Relaxed point defects in Cs2Au2SnS4 (Fddd)

Each is one defect in a periodic cell, named by the atoms that it adds and removes. Nearby atoms may have rearranged, and its site needn't be the most stable one. Unless it was free, the lattice is the bulk crystal's, which may come from another functional.

S in place of one Cs atom (Au12Cs11S25Sn6, charge -3), loosely relaxed in r2SCAN+rVV10:
54
Lattice="-9.2104 7.1007 0 -9.2104 -7.1007 0 0 7.1007 12.2117" pbc="T T T"
Cs -12.984 -1.801 1.332
Cs -6.784 -1.791 1.388
S -4.14 0.473 1.437
Au -14.555 1.662 1.383
Au -2.298 1.873 1.437
Au -8.421 1.838 1.461
S -12.752 3.097 1.472
Cs -10.337 5.541 1.519
S -9.666 -3.848 1.639
S -16.372 0.243 1.584
S -10.122 0.28 1.556
S -6.683 3.345 1.674
Sn -11.466 1.689 2.989
Sn -5.378 1.83 3.022
Sn -17.573 1.759 3.057
S -12.677 0.164 4.443
S -16.138 3.197 4.356
S -6.636 0.324 4.467
S -10.256 3.184 4.482
S -4.078 3.232 4.503
S -9.694 7.453 4.505
Au -14.43 1.665 4.557
Au -8.447 1.75 4.612
Au -2.293 1.773 4.612
Cs -13.042 5.349 4.66
Cs -6.961 5.319 4.782
Cs -9.732 -2.023 5.032
Cs -11.413 1.552 7.538
Cs -5.366 1.789 7.546
S -14.087 3.719 7.488
S -2.506 4.16 7.606
Au -15.921 5.149 7.633
Au -10.013 5.274 7.55
Au -4.275 5.591 7.599
S -11.745 6.784 7.61
S -8.285 3.76 7.748
S -6.124 6.99 7.708
S -8.421 -0.325 7.878
S -8.607 10.23 7.903
Sn -0.531 4.986 9.01
Sn -13.093 5.306 9.003
Sn -7.081 5.337 9.171
S -1.997 6.618 10.419
Cs -11.05 8.895 10.437
Cs -6.117 9.177 10.414
S -11.986 3.711 10.531
S -5.708 3.89 10.576
Au -3.866 5.302 10.614
S -14.104 6.898 10.567
Cs -8.534 1.695 10.826
Au -10.172 5.099 10.793
S -8.391 6.552 10.815
Au -15.984 5.607 10.953
S -8.66 11.422 11.232

S in place of one Cs atom (Au12Cs11S25Sn6, charge +2, atomic moments summing to 0.7 μB), loosely relaxed in r2SCAN+rVV10:
54
Lattice="-9.2104 7.1007 0 -9.2104 -7.1007 0 0 7.1007 12.2117" pbc="T T T"
Cs -6.693 -1.626 1.235
Cs -10.176 5.124 1.235
Cs -13.07 -1.814 1.354
Au -8.423 1.728 1.443
S -10.258 0.336 1.489
S -6.586 3.113 1.551
S -9.573 -3.631 1.701
Au -14.857 1.632 1.675
S -13.068 3.071 1.671
S -16.642 0.158 1.813
S -3.759 0.347 1.835
Au -2.034 1.863 1.787
Sn -11.571 1.682 3.013
Sn -5.296 1.759 3.09
Sn -17.648 1.902 3.084
S -10.271 3.172 4.418
S -12.712 0.092 4.466
S -6.651 0.292 4.461
Au -8.447 1.754 4.512
S -4.184 3.343 4.538
Cs -9.824 -1.603 4.655
Cs -7.111 5.231 4.744
Au -14.452 1.528 4.817
S -16.071 3.125 4.752
Cs -13.047 5.274 4.812
Au -2.251 2.211 5.054
S -9.404 8.345 5.357
S -8.244 9.998 6.302
Cs -11.455 1.71 7.481
Cs -5.471 1.721 7.509
Au -3.902 5.317 7.477
S -2.142 3.84 7.623
Au -16.168 5.076 7.572
Au -10.062 5.285 7.585
S -5.681 6.774 7.597
S -8.617 -0.417 7.693
S -8.318 3.794 7.707
S -11.827 6.746 7.721
S -14.316 3.713 7.766
Sn -6.987 5.321 9.053
Sn -0.786 5.258 9.088
Sn -13.079 5.258 9.176
S -5.649 3.854 10.479
S -2.092 6.749 10.504
S -11.794 3.78 10.624
Au -3.871 5.299 10.608
S -14.393 6.746 10.595
S -8.282 6.722 10.556
S -8.708 10.917 10.557
Au -10.015 5.23 10.734
Au -16.173 5.3 10.707
Cs -11.465 8.807 10.653
Cs -5.501 8.806 10.689
Cs -8.465 1.734 10.859

S in place of one Cs atom (Au12Cs11S25Sn6, charge -2, atomic moments summing to 0.7 μB), loosely relaxed in r2SCAN+rVV10:
54
Lattice="-9.2104 7.1007 0 -9.2104 -7.1007 0 0 7.1007 12.2117" pbc="T T T"
Au -2.406 1.76 1.315
S -9.857 -3.868 1.395
Cs -13.056 -1.814 1.398
Cs -10.144 5.321 1.365
Cs -6.953 -1.909 1.452
S -4.2 0.299 1.47
Au -8.464 1.782 1.458
S -16.443 0.152 1.573
S -10.214 0.288 1.571
Au -14.686 1.637 1.592
S -6.711 3.267 1.619
S -12.911 3.117 1.725
Sn -5.39 1.759 2.996
Sn -17.742 1.742 3.065
Sn -11.512 1.67 3.087
S -9.952 7.206 4.348
S -12.648 0.074 4.509
S -6.654 0.265 4.452
Au -2.404 1.683 4.55
S -10.236 3.159 4.518
S -4.133 3.221 4.467
Au -8.445 1.708 4.624
Cs -9.855 -1.987 4.757
Au -14.398 1.56 4.83
Cs -13.011 5.321 4.794
Cs -7.028 5.374 4.764
S -16.075 3.097 4.973
S -8.09 9.944 6.575
Cs -5.385 1.748 7.496
Cs -11.539 1.781 7.542
Au -16.133 5.321 7.618
Au -3.887 5.345 7.615
Au -9.952 5.364 7.632
S -8.666 -0.236 7.729
S -2.094 3.896 7.728
S -5.671 6.814 7.698
S -8.218 3.846 7.772
S -14.243 3.97 7.775
S -11.683 6.877 7.762
Sn -0.752 5.358 9.112
Sn -12.976 5.412 9.195
Sn -6.93 5.362 9.173
S -11.796 3.854 10.644
S -5.6 3.883 10.599
S -2.068 6.84 10.556
Cs -5.622 9.012 10.632
Au -3.842 5.374 10.722
S -8.198 6.721 10.732
S -14.247 6.888 10.658
Cs -11.326 8.899 10.726
S -8.658 11.123 10.661
Cs -8.393 1.747 10.833
Au -16.071 5.468 10.77
Au -9.972 5.253 10.851

S in place of one Au atom (Au11Cs12S25Sn6, charge +1), loosely relaxed in r2SCAN+rVV10:
54
Lattice="-9.2104 7.1007 0 -9.2104 -7.1007 0 0 7.1007 12.2117" pbc="T T T"
S -8.432 1.811 0.931
Cs -10.038 5.418 1.345
Cs -6.833 -1.873 1.355
Cs -13.057 -1.785 1.373
S -4.216 0.443 1.53
Au -14.498 1.703 1.473
Au -2.377 1.845 1.48
S -12.659 3.105 1.524
S -9.745 -3.863 1.609
S -16.336 0.305 1.608
S -9.659 0.471 1.95
S -7.199 3.098 1.996
Sn -17.647 1.769 3.039
Sn -11.377 1.868 3.147
Sn -5.482 1.676 3.166
S -12.622 0.255 4.441
Au -14.445 1.685 4.546
S -16.245 3.135 4.479
S -4.243 3.291 4.461
S -9.838 7.504 4.48
S -6.716 0.218 4.626
Au -2.423 1.858 4.559
S -10.151 3.318 4.621
Cs -13.038 5.318 4.712
Cs -9.86 -1.866 4.774
Au -8.436 1.766 4.846
Cs -7.009 5.42 4.794
Cs -11.555 1.777 7.527
Cs -5.33 1.772 7.538
Au -3.837 5.322 7.539
Cs -8.44 8.875 7.496
Au -9.959 5.285 7.58
Au -16.131 5.363 7.573
S -8.694 -0.263 7.699
S -8.184 3.815 7.712
S -14.363 3.887 7.692
S -2.054 3.868 7.686
S -11.727 6.761 7.691
S -5.614 6.784 7.703
Sn -13.045 5.324 9.144
Sn -6.883 5.282 9.138
Sn -0.788 5.372 9.124
S -11.789 3.839 10.603
S -5.572 3.825 10.58
S -8.199 6.719 10.586
S -14.299 6.812 10.604
S -2.091 6.83 10.572
S -8.679 11.036 10.57
Au -9.99 5.275 10.711
Au -3.832 5.328 10.708
Au -16.1 5.378 10.705
Cs -11.431 8.846 10.737
Cs -5.444 8.904 10.742
Cs -8.44 1.774 10.806

S in place of one Au atom (Au11Cs12S25Sn6, charge -1), loosely relaxed in r2SCAN+rVV10:
54
Lattice="-9.2104 7.1007 0 -9.2104 -7.1007 0 0 7.1007 12.2117" pbc="T T T"
S -8.735 1.54 1.336
Cs -12.978 -1.76 1.406
Cs -7.065 -1.627 1.418
Cs -9.702 5.035 1.436
Au -2.332 1.732 1.481
Au -14.562 1.793 1.473
S -9.766 -3.895 1.59
S -16.337 0.328 1.579
S -4.142 0.316 1.61
S -12.771 3.226 1.644
S -6.496 3.489 1.646
S -10.309 0.189 1.728
Sn -17.655 1.762 3.021
Sn -5.443 1.871 2.99
Sn -11.581 1.727 3.145
S -6.66 0.368 4.486
S -4.032 3.177 4.536
S -16.399 3.275 4.459
S -9.683 7.359 4.467
S -12.896 0.29 4.608
Au -2.266 1.708 4.629
Au -8.479 1.769 4.613
S -10.289 3.187 4.578
Cs -13.053 5.379 4.638
Au -14.641 1.798 4.667
Cs -6.835 5.308 4.71
Cs -10.053 -1.833 4.753
Cs -5.342 1.776 7.5
Au -9.949 5.292 7.542
Au -16.119 5.369 7.539
Cs -8.421 8.863 7.465
Cs -11.551 1.756 7.572
Au -3.818 5.303 7.626
S -8.71 -0.29 7.682
S -8.173 3.823 7.687
S -14.336 3.911 7.673
S -11.701 6.787 7.684
S -5.593 6.776 7.738
S -2.047 3.83 7.772
Sn -13.024 5.352 9.131
Sn -6.904 5.297 9.151
Sn -0.738 5.331 9.162
S -8.216 6.772 10.55
S -8.565 10.985 10.515
S -11.779 3.85 10.58
S -14.254 6.857 10.585
S -5.628 3.875 10.651
Au -9.988 5.304 10.699
Au -16.036 5.392 10.693
S -2.006 6.724 10.695
Cs -8.445 1.773 10.823
Au -3.824 5.307 10.785
Cs -5.509 8.923 10.941
Cs -11.306 8.86 10.956

Cs in place of one S atom (Au12Cs13S23Sn6, charge +1), loosely relaxed in r2SCAN+rVV10:
54
Lattice="-9.2104 7.1007 0 -9.2104 -7.1007 0 0 7.1007 12.2117" pbc="T T T"
Cs -6.965 -1.749 1.345
Au -14.633 1.854 1.406
Cs -10.038 5.395 1.437
Cs -13.052 -1.785 1.486
S -16.446 0.428 1.463
Au -2.363 1.786 1.537
S -9.872 -3.76 1.644
S -10.277 0.348 1.586
Au -8.459 1.758 1.628
S -6.612 3.161 1.591
S -12.842 3.298 1.611
S -4.057 0.223 1.728
Sn -17.717 1.835 2.974
Sn -11.568 1.809 3.042
Sn -5.356 1.718 3.119
S -16.432 3.301 4.422
S -9.748 7.375 4.378
S -12.897 0.349 4.455
S -6.739 0.277 4.471
Au -14.672 1.814 4.535
S -10.262 3.255 4.49
S -4.104 3.174 4.609
Cs -6.911 5.294 4.582
Au -2.323 1.706 4.659
Au -8.506 1.757 4.66
Cs -10.178 -1.87 4.792
Cs -13.196 5.223 4.785
Cs -8.272 8.568 7.169
S -8.79 -0.003 7.337
Cs -11.675 1.863 7.442
Cs -5.495 1.728 7.512
Au -16.291 5.482 7.467
S -8.21 3.937 7.603
Au -10.048 5.334 7.575
S -5.244 6.47 7.568
S -11.9 6.719 7.681
Au -3.393 5.082 7.801
S -14.672 3.875 7.95
S -1.446 3.88 8.225
Sn -6.724 5.226 9.022
Sn -13.192 5.348 9.216
Sn -9.623 -1.257 9.29
Au -16.552 6.053 10.441
S -7.989 6.742 10.438
S -5.545 3.805 10.593
S -11.723 4.028 10.62
Au -9.918 5.478 10.598
S -2.1 6.901 10.72
Cs -8.192 9.977 10.688
Cs -8.639 2.14 10.821
Au -3.777 5.301 10.764
S -14.359 6.769 10.782
Cs -11.795 8.855 10.832
Cs -4.874 8.667 10.863

Cs in place of one S atom (Au12Cs13S23Sn6, charge +3), loosely relaxed in r2SCAN+rVV10:
54
Lattice="-9.2104 7.1007 0 -9.2104 -7.1007 0 0 7.1007 12.2117" pbc="T T T"
Cs -6.886 -1.744 1.433
Cs -13.148 -1.688 1.532
S -10.314 0.405 1.565
Au -8.482 1.78 1.568
Au -14.67 1.856 1.582
S -12.872 3.3 1.645
S -16.465 0.421 1.71
S -6.636 3.163 1.66
S -9.799 -3.748 1.793
Au -2.299 1.813 1.754
Cs -10.052 5.402 1.771
S -3.985 0.248 1.889
Sn -11.573 1.842 3.084
Sn -5.382 1.75 3.176
Sn -17.692 1.879 3.211
Cs -9.962 -1.595 4.427
S -10.237 3.276 4.541
S -4.168 3.358 4.542
S -6.713 0.316 4.591
S -12.822 0.38 4.581
S -9.829 7.514 4.627
Au -14.606 1.826 4.744
Au -8.467 1.815 4.672
S -16.374 3.319 4.711
Cs -6.994 5.39 4.716
Au -2.334 1.959 4.822
Cs -13.127 5.248 4.848
S -1.999 3.424 7.051
Au -16.267 4.794 7.164
Au -3.652 5.117 7.306
S -8.688 -0.523 7.43
Cs -11.382 1.934 7.512
Cs -5.385 1.896 7.464
Cs -8.369 8.517 7.452
Au -10.094 5.359 7.724
S -8.212 4.013 7.769
S -11.991 6.686 7.803
S -5.294 6.667 7.76
S -14.479 3.534 8.037
Sn -1.208 5.21 8.513
Sn -6.773 5.336 9.193
Au -16.415 6.707 9.222
Sn -13.245 5.238 9.279
S -5.572 3.794 10.615
S -7.99 6.905 10.606
Au -9.881 5.549 10.727
S -1.572 6.063 10.706
S -14.698 6.558 10.745
S -11.705 4.105 10.766
Au -3.6 4.957 10.795
Cs -11.779 8.677 10.839
Cs -7.723 10.697 10.798
Cs -4.567 8.388 10.922
Cs -8.699 2.096 11.049

Cs in place of one S atom (Au12Cs13S23Sn6, charge +2, atomic moments summing to 0.7 μB), loosely relaxed in r2SCAN+rVV10:
54
Lattice="-9.2104 7.1007 0 -9.2104 -7.1007 0 0 7.1007 12.2117" pbc="T T T"
Cs -6.912 -1.75 1.444
Cs -13.141 -1.692 1.526
S -10.319 0.392 1.572
Au -14.682 1.837 1.558
Au -8.497 1.786 1.576
S -12.885 3.283 1.641
Cs -10.082 5.391 1.637
S -16.478 0.398 1.684
Au -2.318 1.806 1.674
S -6.668 3.183 1.726
S -9.817 -3.755 1.776
S -4.014 0.243 1.817
Sn -11.584 1.832 3.085
Sn -5.368 1.729 3.167
Sn -17.724 1.849 3.186
Cs -10.024 -1.644 4.519
S -10.239 3.264 4.533
S -4.168 3.336 4.499
S -6.716 0.295 4.57
S -12.842 0.372 4.566
S -9.852 7.472 4.582
Au -14.628 1.816 4.715
Au -8.471 1.794 4.666
S -16.403 3.296 4.67
Au -2.354 1.921 4.806
Cs -13.109 5.256 4.821
Cs -6.984 5.383 4.757
S -2.117 3.518 7.176
Au -16.175 4.808 7.183
Cs -5.388 1.923 7.427
Cs -8.447 8.569 7.447
S -8.665 -0.616 7.477
Cs -11.324 1.757 7.537
Au -3.703 5.184 7.483
Au -10.092 5.34 7.705
S -8.239 3.969 7.796
S -11.949 6.722 7.77
S -5.395 6.723 7.797
S -14.362 3.544 7.968
Sn -0.893 4.912 8.819
Sn -13.186 5.264 9.239
Sn -6.822 5.347 9.206
Au -16.356 6.736 9.222
S -5.609 3.815 10.633
S -1.752 6.359 10.605
S -8.027 6.927 10.627
Au -3.669 5.065 10.731
S -14.608 6.598 10.728
S -11.706 4.102 10.762
Au -9.903 5.564 10.764
Cs -11.744 8.762 10.82
Cs -7.44 10.708 10.827
Cs -4.563 8.411 10.881
Cs -8.715 2.081 11.035

Au in place of one S atom (Au13Cs12S23Sn6, charge +1), relaxed in r2SCAN+rVV10:
54
Lattice="-9.2104 7.1007 0 -9.2104 -7.1007 0 0 7.1007 12.2117" pbc="T T T"
Cs -6.947 -1.732 1.331
Cs -13.051 -1.714 1.379
Au -14.659 1.835 1.447
Au -8.514 1.921 1.38
S -10.281 0.448 1.486
Au -2.31 1.855 1.487
S -6.646 3.294 1.486
S -4.056 0.347 1.58
S -16.428 0.365 1.592
S -12.894 3.319 1.564
Cs -10.108 5.479 1.611
S -9.77 -3.757 1.652
Sn -5.372 1.804 2.988
Sn -11.603 1.851 2.994
Sn -17.678 1.851 3.061
S -6.757 0.319 4.318
S -12.825 0.343 4.439
Au -8.505 1.802 4.442
S -10.273 3.276 4.449
S -16.359 3.3 4.499
S -4.16 3.261 4.503
S -9.761 7.504 4.533
Au -14.594 1.818 4.602
Au -2.364 1.822 4.648
Cs -13.132 5.342 4.708
Cs -6.915 5.386 4.679
Cs -10.065 -1.801 4.814
Cs -5.531 1.718 7.437
Cs -8.287 8.763 7.442
Cs -11.397 1.694 7.48
Au -16.084 5.183 7.536
Au -10.019 5.386 7.562
S -14.29 3.734 7.708
S -8.213 3.958 7.68
Au -3.599 5.15 7.741
S -5.371 6.641 7.675
S -11.844 6.798 7.669
S -8.63 -0.442 7.769
S -1.805 3.704 7.942
Sn -13.055 5.284 9.115
Sn -6.834 5.351 9.121
Sn -0.489 5.154 9.412
Au -16.34 5.322 10.508
S -14.473 6.68 10.542
S -8.095 6.908 10.525
S -5.623 3.878 10.612
S -11.668 3.981 10.617
Au -9.909 5.482 10.668
S -1.91 6.629 10.726
Cs -5.099 8.775 10.744
Cs -8.518 1.882 10.824
Au -3.769 5.257 10.795
Cs -11.811 8.822 10.761
Au -8.671 10.472 11.296

Au in place of one S atom (Au13Cs12S23Sn6, charge -1), loosely relaxed in r2SCAN+rVV10:
54
Lattice="-9.2104 7.1007 0 -9.2104 -7.1007 0 0 7.1007 12.2117" pbc="T T T"
Cs -6.963 -1.757 1.343
Cs -10.068 5.406 1.345
Cs -12.97 -1.795 1.408
Au -14.584 1.755 1.449
Au -8.453 1.847 1.365
Au -2.318 1.746 1.466
S -9.729 -3.908 1.573
S -16.345 0.272 1.621
S -10.194 0.342 1.592
S -4.105 0.284 1.624
S -12.824 3.24 1.558
S -6.625 3.235 1.562
Sn -17.643 1.758 3.04
Sn -11.51 1.806 3.014
Sn -5.417 1.751 3.049
S -10.238 3.298 4.445
S -12.766 0.334 4.483
S -6.741 0.296 4.489
S -16.353 3.225 4.489
S -4.093 3.212 4.452
S -9.73 7.401 4.482
Au -14.564 1.773 4.618
Au -8.482 1.803 4.579
Au -2.308 1.755 4.602
Cs -13.14 5.294 4.739
Cs -6.904 5.303 4.666
Cs -9.954 -1.774 4.79
Au -4.014 5.361 7.444
Cs -5.378 1.719 7.493
Cs -11.468 1.752 7.518
S -2.344 3.799 7.522
Au -9.958 5.287 7.494
Cs -8.582 8.962 7.498
S -11.71 6.768 7.626
S -5.732 6.89 7.648
S -8.183 3.83 7.674
S -14.288 3.909 7.805
S -8.848 -0.539 7.886
Au -16.199 5.213 7.923
Sn -6.934 5.358 9.102
Sn -12.969 5.392 9.21
Sn -1.056 5.054 9.304
S -11.659 3.889 10.609
S -5.716 3.859 10.568
S -8.171 6.879 10.553
S -2.248 6.879 10.562
S -14.017 7.065 10.603
Au -9.908 5.373 10.725
Au -3.97 5.359 10.731
Cs -8.403 1.567 10.768
Cs -11.308 8.902 10.789
Cs -5.284 8.894 10.797
Au -8.442 11.053 10.81
Au -15.548 5.33 11.072

Au in place of one Cs atom (Au13Cs11S24Sn6, charge +2), loosely relaxed in r2SCAN+rVV10:
54
Lattice="-9.2104 7.1007 0 -9.2104 -7.1007 0 0 7.1007 12.2117" pbc="T T T"
Cs -6.747 -1.638 1.151
Cs -13.22 -1.696 1.296
Au -8.579 1.783 1.427
S -6.756 3.186 1.484
Cs -10.282 5.285 1.451
S -10.4 0.386 1.556
S -13.132 3.174 1.638
S -9.67 -3.572 1.687
Au -14.931 1.744 1.702
Au -2.172 1.967 1.7
S -3.903 0.451 1.78
S -16.719 0.282 1.88
Sn -11.697 1.803 3.038
Sn -5.475 1.84 3.014
Sn -17.722 2.041 3.15
S -6.784 0.342 4.396
S -4.416 3.498 4.419
Cs -10.032 -1.411 4.508
S -12.933 0.277 4.481
Au -8.553 1.833 4.543
S -10.384 3.243 4.49
Au -2.5 2.329 4.819
S -16.268 3.351 4.757
Cs -13.188 5.327 4.75
Cs -7.266 5.394 4.787
Au -14.631 1.761 4.869
S -9.691 8.507 5.313
Au -8.698 10.375 6.452
Cs -5.322 1.595 7.363
Au -3.321 4.863 7.442
Cs -11.482 1.629 7.509
Au -9.9 5.084 7.526
S -5.174 6.254 7.501
S -11.677 6.551 7.601
S -8.676 -0.522 7.738
S -8.139 3.594 7.657
S -14.347 3.629 7.805
Au -16.244 4.964 7.775
S -1.464 3.495 7.863
Sn -6.687 5.039 8.979
Sn -12.954 5.176 9.119
Sn -0.669 5.278 9.412
S -8.002 6.571 10.317
S -14.274 6.774 10.387
S -5.422 3.576 10.462
Au -3.728 5.126 10.628
Au -9.821 5.172 10.587
S -2.11 6.771 10.619
S -11.685 3.801 10.658
Au -16.037 5.345 10.72
Cs -11.248 8.606 10.655
Cs -5.372 8.736 10.759
Cs -8.417 1.751 10.907
S -8.622 11.029 10.952

Au in place of one Cs atom (Au13Cs11S24Sn6, charge +1, atomic moments summing to 0.8 μB), relaxed in r2SCAN+rVV10:
54
Lattice="-9.2104 7.1007 0 -9.2104 -7.1007 0 0 7.1007 12.2117" pbc="T T T"
Cs -6.781 -1.7 1.211
Cs -13.188 -1.726 1.334
Au -8.562 1.768 1.442
Cs -10.205 5.319 1.435
S -6.752 3.192 1.503
S -10.373 0.357 1.591
Au -14.847 1.775 1.631
Au -2.223 1.928 1.646
S -13.043 3.207 1.598
S -9.712 -3.628 1.698
S -3.966 0.423 1.722
S -16.64 0.327 1.813
Sn -11.671 1.819 3.032
Sn -5.471 1.83 3.024
Sn -17.739 1.985 3.159
S -6.78 0.337 4.413
S -12.94 0.331 4.484
S -10.359 3.26 4.486
S -4.363 3.436 4.454
Cs -10.067 -1.432 4.579
Au -8.542 1.834 4.562
S -16.353 3.357 4.733
Au -14.657 1.812 4.822
Au -2.481 2.174 4.777
Cs -13.171 5.341 4.767
Cs -7.209 5.402 4.764
S -9.71 8.206 5.17
Au -8.808 10.294 6.433
Cs -5.352 1.582 7.408
Cs -11.49 1.653 7.522
Au -3.386 4.886 7.473
S -5.214 6.312 7.526
Au -9.914 5.119 7.553
S -8.147 3.636 7.653
Au -16.205 5.043 7.662
S -11.686 6.589 7.656
S -8.634 -0.419 7.753
S -14.33 3.69 7.782
S -1.519 3.517 7.855
Sn -6.707 5.069 8.994
Sn -12.993 5.213 9.153
Sn -0.592 5.277 9.342
S -8.021 6.56 10.385
S -5.455 3.599 10.48
S -14.243 6.812 10.489
Au -3.735 5.125 10.634
Au -9.848 5.167 10.622
S -2.076 6.722 10.588
S -11.715 3.798 10.658
Cs -11.226 8.642 10.687
Cs -5.412 8.76 10.718
Au -16.012 5.383 10.802
Cs -8.44 1.757 10.887
S -8.579 11.029 10.912

Au in place of one Sn atom (Au13Cs12S24Sn5, charge -3), relaxed in r2SCAN+rVV10:
54
Lattice="-9.2104 7.1007 0 -9.2104 -7.1007 0 0 7.1007 12.2117" pbc="T T T"
Cs -13.05 -1.775 1.401
S -9.874 -3.75 1.511
Cs -6.946 -2.032 1.531
S -16.227 0.199 1.526
Au -14.514 1.706 1.474
Au -8.437 1.766 1.47
Au -2.372 1.835 1.46
Cs -9.929 5.568 1.525
S -10.204 0.296 1.608
S -4.124 0.28 1.608
S -6.674 3.243 1.61
S -12.755 3.256 1.611
Au -17.7 1.794 3.059
Sn -11.508 1.771 3.053
Sn -5.365 1.77 3.051
S -12.749 0.284 4.499
S -6.673 0.299 4.497
S -10.203 3.247 4.496
S -4.116 3.257 4.49
Cs -9.928 -2.024 4.577
Au -2.364 1.7 4.633
Au -14.506 1.834 4.641
Au -8.437 1.775 4.636
S -16.223 3.337 4.586
Cs -6.941 5.575 4.579
S -9.87 7.282 4.591
Cs -13.046 5.318 4.704
Cs -8.447 8.871 7.253
Cs -11.51 1.781 7.461
Cs -5.37 1.771 7.455
Au -16.132 5.297 7.542
Au -9.965 5.343 7.54
Au -3.838 5.324 7.58
S -8.7 -0.332 7.682
S -14.337 3.853 7.742
S -8.184 3.875 7.684
S -2.066 3.852 7.732
S -11.757 6.793 7.74
S -5.609 6.797 7.735
Sn -13.049 5.326 9.158
Sn -6.922 5.324 9.16
Sn -0.754 5.324 9.158
S -11.758 3.857 10.576
S -5.608 3.855 10.586
S -14.338 6.798 10.575
S -8.184 6.772 10.637
S -2.062 6.797 10.586
S -8.699 10.979 10.634
Au -3.836 5.328 10.739
Au -9.966 5.306 10.777
Au -16.132 5.352 10.776
Cs -11.512 8.869 10.858
Cs -5.372 8.881 10.859
Cs -8.438 1.77 11.067

Au in place of one Sn atom (Au13Cs12S24Sn5, charge -1), relaxed in r2SCAN+rVV10:
54
Lattice="-9.2104 7.1007 0 -9.2104 -7.1007 0 0 7.1007 12.2117" pbc="T T T"
Cs -6.959 -1.821 1.369
Cs -9.92 5.363 1.367
Cs -13.046 -1.78 1.456
S -4.144 0.328 1.541
Au -14.494 1.69 1.543
Au -8.441 1.767 1.474
Au -2.386 1.848 1.539
S -12.737 3.212 1.543
S -10.198 0.281 1.621
S -6.686 3.257 1.616
S -9.908 -3.758 1.897
S -16.183 0.198 1.903
Au -17.649 1.774 3.05
Sn -11.487 1.772 3.054
Sn -5.394 1.772 3.052
S -16.183 3.349 4.205
S -9.909 7.302 4.204
S -6.684 0.286 4.488
S -10.196 3.262 4.488
S -12.738 0.334 4.567
Au -2.386 1.697 4.562
Au -8.439 1.775 4.633
Au -14.494 1.856 4.566
S -4.144 3.216 4.561
Cs -13.044 5.324 4.649
Cs -9.919 -1.819 4.74
Cs -6.961 5.363 4.742
Cs -8.443 8.875 7.117
Cs -11.461 1.8 7.514
Cs -5.422 1.751 7.511
Au -16.113 5.3 7.57
Au -9.984 5.344 7.574
Au -3.838 5.322 7.582
S -8.659 -0.311 7.739
S -14.326 3.851 7.7
S -8.225 3.856 7.742
S -2.06 3.854 7.727
S -11.771 6.794 7.704
S -5.614 6.792 7.729
Sn -13.051 5.323 9.158
Sn -6.916 5.324 9.16
Sn -0.759 5.323 9.158
S -11.772 3.853 10.615
S -5.612 3.857 10.591
S -14.326 6.794 10.617
S -8.226 6.79 10.58
S -2.058 6.794 10.59
S -8.66 10.956 10.576
Au -16.113 5.343 10.745
Au -9.985 5.303 10.745
Au -3.835 5.326 10.736
Cs -11.463 8.847 10.805
Cs -5.423 8.897 10.804
Cs -8.438 1.77 11.203

Au in place of one Sn atom (Au13Cs12S24Sn5, charge -2, atomic moments summing to 0.8 μB), relaxed in r2SCAN+rVV10:
54
Lattice="-9.2104 7.1007 0 -9.2104 -7.1007 0 0 7.1007 12.2117" pbc="T T T"
Cs -6.952 -1.939 1.448
Cs -13.045 -1.776 1.427
Cs -9.929 5.479 1.446
Au -14.485 1.714 1.509
Au -8.437 1.768 1.464
Au -2.399 1.824 1.505
S -10.192 0.284 1.614
S -4.156 0.287 1.586
S -12.726 3.248 1.587
S -6.684 3.256 1.611
S -9.905 -3.77 1.697
S -16.195 0.213 1.697
Au -17.656 1.769 3.055
Sn -11.482 1.772 3.054
Sn -5.393 1.771 3.052
S -16.196 3.328 4.408
S -9.904 7.31 4.409
S -12.725 0.296 4.522
S -6.684 0.288 4.494
S -10.192 3.26 4.493
S -4.153 3.255 4.517
Au -2.397 1.718 4.599
Au -14.485 1.829 4.6
Au -8.436 1.776 4.641
Cs -9.929 -1.935 4.659
Cs -13.047 5.32 4.679
Cs -6.95 5.482 4.658
Cs -8.445 8.872 7.178
Cs -11.485 1.79 7.478
Cs -5.395 1.763 7.476
Au -16.125 5.292 7.556
Au -3.837 5.323 7.58
Au -9.972 5.351 7.556
S -8.685 -0.332 7.697
S -14.332 3.849 7.722
S -2.064 3.85 7.729
S -8.199 3.878 7.699
S -11.765 6.794 7.723
S -5.609 6.797 7.73
Sn -13.051 5.324 9.159
Sn -6.913 5.324 9.159
Sn -0.761 5.324 9.158
S -11.764 3.854 10.595
S -5.609 3.853 10.589
S -14.332 6.798 10.596
S -8.199 6.771 10.62
S -2.062 6.799 10.589
S -8.685 10.98 10.62
Au -3.836 5.327 10.738
Au -9.972 5.297 10.762
Au -16.125 5.355 10.762
Cs -11.486 8.859 10.841
Cs -5.396 8.886 10.84
Cs -8.442 1.774 11.14

Sn in place of one S atom (Au12Cs12S23Sn7, charge -2), loosely relaxed in r2SCAN+rVV10:
54
Lattice="-9.2104 7.1007 0 -9.2104 -7.1007 0 0 7.1007 12.2117" pbc="T T T"
Au -9.007 2.095 0.574
Cs -13.117 -1.79 1.392
Cs -7.053 -1.591 1.383
Cs -10.019 5.42 1.366
S -16.328 0.331 1.528
Au -2.319 1.739 1.54
Au -14.56 1.816 1.451
S -9.756 -3.88 1.583
S -12.774 3.258 1.622
S -10.17 0.236 1.722
S -6.691 3.08 1.737
S -4.046 0.217 1.766
Sn -17.619 1.773 2.997
Sn -11.442 1.765 3.015
Sn -5.385 1.74 3.146
S -9.657 7.335 4.409
S -12.799 0.345 4.485
S -10.186 3.237 4.485
S -16.362 3.261 4.45
S -6.678 0.247 4.593
Au -14.586 1.791 4.603
S -4.002 3.146 4.612
Cs -6.843 5.254 4.64
Au -8.44 1.736 4.663
Au -2.222 1.69 4.655
Cs -9.984 -1.775 4.792
Cs -13.083 5.252 4.752
Cs -8.547 8.814 7.319
Cs -11.503 1.722 7.512
Cs -5.388 1.758 7.53
Au -9.975 5.273 7.523
Au -3.916 5.381 7.55
S -11.726 6.766 7.645
S -8.19 3.822 7.679
S -2.137 3.95 7.698
S -5.7 6.835 7.671
S -8.715 -0.368 7.819
S -14.293 3.866 7.779
Au -16.142 5.268 7.765
Sn -6.956 5.349 9.13
Sn -13.043 5.394 9.184
Sn -0.737 5.218 9.359
S -8.211 6.881 10.53
S -11.719 3.923 10.611
S -5.695 3.908 10.633
S -2.174 6.885 10.596
S -14.173 7.01 10.56
Cs -11.684 9.057 10.644
Au -9.955 5.396 10.731
Au -3.918 5.384 10.738
Sn -8.221 10.522 10.663
Cs -8.469 1.721 10.774
Cs -5.12 8.794 10.94
Au -15.925 5.449 11.033
